Relaxed structures: Hf2NiSi2

One point defect at a time was put into Hf2NiSi2: Ni vacancy; Hf vacancy (8-fold site); H interstitial. The perfect cell has 30 atoms. Its lattice was held, and the atoms relaxed.

A neutral Ni vacancy in Hf2NiSi2 (C2/m), 30-atom cell, relaxed in r2SCAN:
29
Lattice="4.8323 -5.7811 -0.0127 -4.8323 -5.7811 0.0127 4.3645 0 -8.3116" pbc="T T T"
Si 5.491 -5.781 -7.779
Si 5.498 -9.738 -7.743
Si 5.498 -1.824 -7.743
Ni 6.418 -7.738 -7.113
Ni 6.418 -3.825 -7.113
Hf 3.581 -7.672 -6.877
Hf -1.204 -5.781 -6.857
Hf 3.581 -3.89 -6.877
Si 2.841 -5.781 -5.154
Si 2.882 -9.628 -5.149
Si 2.882 -1.935 -5.149
Hf 0.791 -7.741 -4.991
Hf 5.633 -5.781 -5.009
Hf 0.791 -3.821 -4.991
Hf 3.581 -7.695 -3.304
Hf -1.249 -5.781 -3.312
Hf 3.581 -3.867 -3.304
Si 1.508 -9.64 -3.169
Si 1.494 -5.781 -3.184
Si 1.508 -1.922 -3.169
Hf 0.761 -7.716 -1.464
Hf 5.572 -5.781 -1.479
Hf 0.761 -3.846 -1.464
Ni -2.096 -7.684 -1.164
Ni 2.767 -5.781 -1.226
Ni -2.096 -3.878 -1.164
Si -1.098 -5.781 -0.568
Si -1.118 -9.626 -0.545
Si -1.118 -1.937 -0.545

A neutral Ni vacancy in Hf2NiSi2 (C2/m), 30-atom cell, relaxed in PBEsol:
29
Lattice="4.8099 -5.7555 -0.0074 -4.8099 -5.7555 0.0074 4.3352 0 -8.2751" pbc="T T T"
Si 5.49 -9.721 -7.705
Si 5.465 -5.756 -7.747
Si 5.49 -1.79 -7.705
Ni 6.381 -7.71 -7.07
Ni 6.381 -3.801 -7.07
Hf 3.571 -7.648 -6.843
Hf -1.204 -5.756 -6.83
Hf 3.571 -3.863 -6.843
Si 2.87 -9.588 -5.123
Si 2.82 -5.756 -5.145
Si 2.87 -1.923 -5.123
Hf 0.783 -7.703 -4.975
Hf 5.6 -5.756 -4.987
Hf 0.783 -3.808 -4.975
Hf 3.554 -7.66 -3.287
Hf -1.254 -5.756 -3.291
Hf 3.554 -3.852 -3.287
Si 1.484 -9.594 -3.159
Si 1.469 -5.756 -3.172
Si 1.484 -1.917 -3.159
Hf 0.751 -7.682 -1.455
Hf 5.532 -5.756 -1.481
Hf 0.751 -3.829 -1.455
Ni -2.086 -7.652 -1.178
Ni 2.752 -5.756 -1.229
Ni -2.086 -3.859 -1.178
Si -1.113 -9.584 -0.538
Si -1.114 -5.756 -0.543
Si -1.113 -1.927 -0.538

A neutral Hf vacancy (8-fold site) in Hf2NiSi2 (C2/m), 30-atom cell, relaxed in r2SCAN:
29
Lattice="4.8323 -5.7811 -0.0127 -4.8323 -5.7811 0.0127 4.3645 0 -8.3116" pbc="T T T"
Si 5.466 -9.635 -7.771
Si 5.46 -5.781 -7.789
Si 5.466 -1.927 -7.771
Ni 6.432 -7.72 -7.113
Ni 1.596 -5.781 -7.068
Ni 6.432 -3.843 -7.113
Hf -1.221 -5.781 -6.857
Hf 3.606 -7.704 -6.841
Hf 3.606 -3.858 -6.841
Si 2.883 -5.781 -5.153
Si 2.923 -9.686 -5.101
Si 2.923 -1.876 -5.101
Hf 0.832 -7.752 -5.003
Hf 5.675 -5.781 -5.004
Hf 0.832 -3.81 -5.003
Hf 3.58 -7.65 -3.326
Hf 3.58 -3.912 -3.326
Si 1.529 -9.655 -3.16
Si 1.469 -5.781 -3.205
Si 1.529 -1.907 -3.16
Hf 0.706 -7.717 -1.504
Hf 0.706 -3.845 -1.504
Hf -4.052 -5.781 -1.449
Ni -2.108 -7.752 -1.158
Ni 2.732 -5.781 -1.237
Ni -2.108 -3.81 -1.158
Si -1.172 -5.781 -0.561
Si -1.115 -9.655 -0.542
Si -1.115 -1.907 -0.542

A neutral Hf vacancy (8-fold site) in Hf2NiSi2 (C2/m), 30-atom cell, relaxed in PBEsol:
29
Lattice="4.8099 -5.7555 -0.0074 -4.8099 -5.7555 0.0074 4.3352 0 -8.2751" pbc="T T T"
Si 5.43 -5.756 -7.758
Si 5.44 -9.592 -7.739
Si 5.44 -1.919 -7.739
Ni 6.399 -7.683 -7.064
Ni 6.399 -3.828 -7.064
Ni 1.583 -5.756 -7.028
Hf 3.588 -7.673 -6.809
Hf -1.216 -5.756 -6.832
Hf 3.588 -3.838 -6.809
Si 2.916 -9.65 -5.074
Si 2.875 -5.756 -5.126
Si 2.916 -1.861 -5.074
Hf 0.83 -7.723 -4.987
Hf 5.641 -5.756 -4.983
Hf 0.83 -3.788 -4.987
Hf 3.554 -7.618 -3.304
Hf 3.554 -3.893 -3.304
Si 1.435 -5.756 -3.193
Si 1.504 -9.616 -3.149
Si 1.504 -1.895 -3.149
Hf 0.697 -7.686 -1.499
Hf 0.697 -3.825 -1.499
Hf -4.042 -5.756 -1.446
Ni -2.097 -7.717 -1.173
Ni 2.714 -5.756 -1.241
Ni -2.097 -3.794 -1.173
Si -1.172 -5.756 -0.561
Si -1.116 -9.614 -0.536
Si -1.116 -1.897 -0.536

A neutral H interstitial in Hf2NiSi2 (C2/m), 30-atom cell, relaxed in r2SCAN:
31
Lattice="4.8323 -5.7811 -0.0127 -4.8323 -5.7811 0.0127 4.3645 0 -8.3116" pbc="T T T"
Si 5.489 -9.63 -7.779
Si 5.481 -5.781 -7.772
Si 5.489 -1.932 -7.779
Ni 6.44 -7.704 -7.098
Ni 1.602 -5.781 -7.11
Ni 6.44 -3.859 -7.098
Hf 3.62 -7.708 -6.85
Hf 3.62 -3.854 -6.85
Hf -1.206 -5.781 -6.836
Si 2.82 -5.781 -5.176
Si 2.882 -9.63 -5.143
Si 2.882 -1.932 -5.143
Hf 0.786 -7.722 -5.009
Hf 5.621 -5.781 -5.019
Hf 0.786 -3.84 -5.009
Hf 3.58 -7.673 -3.311
Hf -1.275 -5.781 -3.298
Hf 3.58 -3.889 -3.311
Si 1.52 -9.613 -3.168
Si 1.465 -5.781 -3.179
H 4.481 -5.781 -3.205
Si 1.52 -1.949 -3.168
Hf 0.736 -7.713 -1.462
Hf 5.588 -5.781 -1.464
Hf 0.736 -3.849 -1.462
Ni -2.066 -7.719 -1.214
Ni 2.723 -5.781 -1.212
Ni -2.066 -3.843 -1.214
Si -1.12 -9.644 -0.533
Si -1.125 -5.781 -0.54
Si -1.12 -1.919 -0.533

A neutral H interstitial in Hf2NiSi2 (C2/m), 30-atom cell, relaxed in PBEsol:
31
Lattice="4.8099 -5.7555 -0.0074 -4.8099 -5.7555 0.0074 4.3352 0 -8.2751" pbc="T T T"
Si 5.461 -9.587 -7.748
Si 5.456 -5.756 -7.743
Si 5.461 -1.924 -7.748
Ni 6.402 -7.669 -7.05
Ni 1.587 -5.756 -7.07
Ni 6.402 -3.842 -7.05
Hf 3.602 -7.674 -6.819
Hf -1.202 -5.756 -6.81
Hf 3.602 -3.837 -6.819
Si 2.873 -9.588 -5.117
Si 2.817 -5.756 -5.149
Si 2.873 -1.923 -5.117
Hf 0.782 -7.685 -4.992
Hf 5.593 -5.756 -4.996
Hf 0.782 -3.826 -4.992
Hf 3.555 -7.644 -3.289
Hf -1.276 -5.756 -3.283
Hf 3.555 -3.867 -3.289
Si 1.493 -9.573 -3.157
Si 1.446 -5.756 -3.168
H 4.449 -5.756 -3.194
Si 1.493 -1.938 -3.157
Hf 0.727 -7.678 -1.457
Hf 5.557 -5.756 -1.451
Hf 0.727 -3.833 -1.457
Ni -2.058 -7.684 -1.224
Ni 2.716 -5.756 -1.222
Ni -2.058 -3.827 -1.224
Si -1.123 -9.6 -0.526
Si -1.124 -5.756 -0.535
Si -1.123 -1.911 -0.526
